Relaxed structures from a DFT study of gaseous GaBr3(py); name: tribromo(pyridine)gallium

They can include metastable forms and fragments. An ion may have rearranged or come apart. Learned potentials proposed many of the starting structures.

The neutral form of GaBr3(py) (3 Br, 5 C, 1 Ga, 5 H and 1 N atoms, singlet), relaxed in ωB97X-D3(BJ):
15
pbc="F F F"
Ga -0.623 0.021 -2.471
Br -0.104 -2.138 -3.064
Br -2.851 0.578 -2.554
Br 0.839 1.598 -3.284
C -1.086 0.26 0.466
C -0.754 0.244 1.815
C 0.564 -0.026 2.179
C 1.509 -0.272 1.181
C 1.101 -0.239 -0.145
N -0.171 0.023 -0.481
H -2.099 0.465 0.112
H -1.523 0.442 2.564
H 0.856 -0.046 3.233
H 2.552 -0.488 1.422
H 1.791 -0.423 -0.971

The cation of GaBr3(py) (3 Br, 5 C, 1 Ga, 5 H and 1 N atoms, charge +1, doublet), relaxed in ωB97X-D3(BJ):
15
pbc="F F F"
Ga -0.643 -0.652 -2.262
Br 0.668 -2.549 -2.808
Br -2.822 -0.503 -2.711
Br 1.036 0.175 -3.71
C -1.177 0.266 0.412
C -0.901 0.651 1.715
C 0.425 0.645 2.152
C 1.436 0.253 1.271
C 1.091 -0.122 -0.017
N -0.193 -0.112 -0.429
H -2.193 0.252 0.011
H -1.718 0.951 2.373
H 0.67 0.946 3.174
H 2.484 0.237 1.576
H 1.839 -0.438 -0.747

The anion of GaBr3(py) (3 Br, 5 C, 1 Ga, 5 H and 1 N atoms, charge -1, doublet), relaxed in ωB97X-D3(BJ):
15
pbc="F F F"
Ga -0.585 0.027 -2.361
Br 0.232 -1.916 -3.379
Br -2.9 0.207 -2.63
Br 0.474 1.866 -3.355
C -1.07 0.355 0.486
C -0.73 0.387 1.811
C 0.575 0.007 2.245
C 1.483 -0.4 1.224
C 1.102 -0.418 -0.09
N -0.177 -0.047 -0.503
H -2.064 0.636 0.135
H -1.488 0.709 2.532
H 0.863 0.03 3.298
H 2.504 -0.709 1.472
H 1.781 -0.735 -0.885

The neutral form of GaBr2(py) (2 Br, 5 C, 1 Ga, 5 H and 1 N atoms, doublet), relaxed in ωB97X-D3(BJ):
14
pbc="F F F"
Ga -2.835 -0.009 0.16
Br -3.249 2.101 -0.782
Br -3.054 -0.082 2.496
C -0.123 0.537 -1.031
C 1.251 0.45 -1.219
C 2.009 -0.281 -0.305
C 1.365 -0.899 0.768
C -0.013 -0.764 0.887
N -0.732 -0.061 0.002
H -0.77 1.106 -1.703
H 1.714 0.955 -2.07
H 3.092 -0.367 -0.425
H 1.919 -1.476 1.51
H -0.574 -1.21 1.712

The cation of GaBr2(py) (2 Br, 5 C, 1 Ga, 5 H and 1 N atoms, charge +1, singlet), relaxed in ωB97X-D3(BJ):
14
pbc="F F F"
Ga -2.564 0.474 0.467
Br -3.513 1.758 -1.069
Br -3.313 -0.5 2.311
C -0.079 0.656 -0.97
C 1.26 0.426 -1.242
C 1.999 -0.37 -0.363
C 1.375 -0.913 0.763
C 0.034 -0.646 0.978
N -0.672 0.126 0.122
H -0.708 1.27 -1.618
H 1.713 0.868 -2.131
H 3.058 -0.567 -0.556
H 1.92 -1.539 1.472
H -0.509 -1.042 1.839

The anion of GaBr2(py) (2 Br, 5 C, 1 Ga, 5 H and 1 N atoms, charge -1, singlet), relaxed in ωB97X-D3(BJ):
14
pbc="F F F"
Ga 1.985 -2.021 4.112
Br -0.265 -2.396 3.006
Br 2.864 -0.208 2.573
C 0.153 1.424 -1.78
C 0.744 0.918 -0.621
C 0.051 -0.041 0.119
C -1.203 -0.446 -0.34
C -1.702 0.124 -1.512
N -1.047 1.042 -2.229
H 0.673 2.178 -2.384
H 1.729 1.259 -0.292
H 0.478 -0.462 1.033
H -1.774 -1.195 0.215
H -2.685 -0.175 -1.898
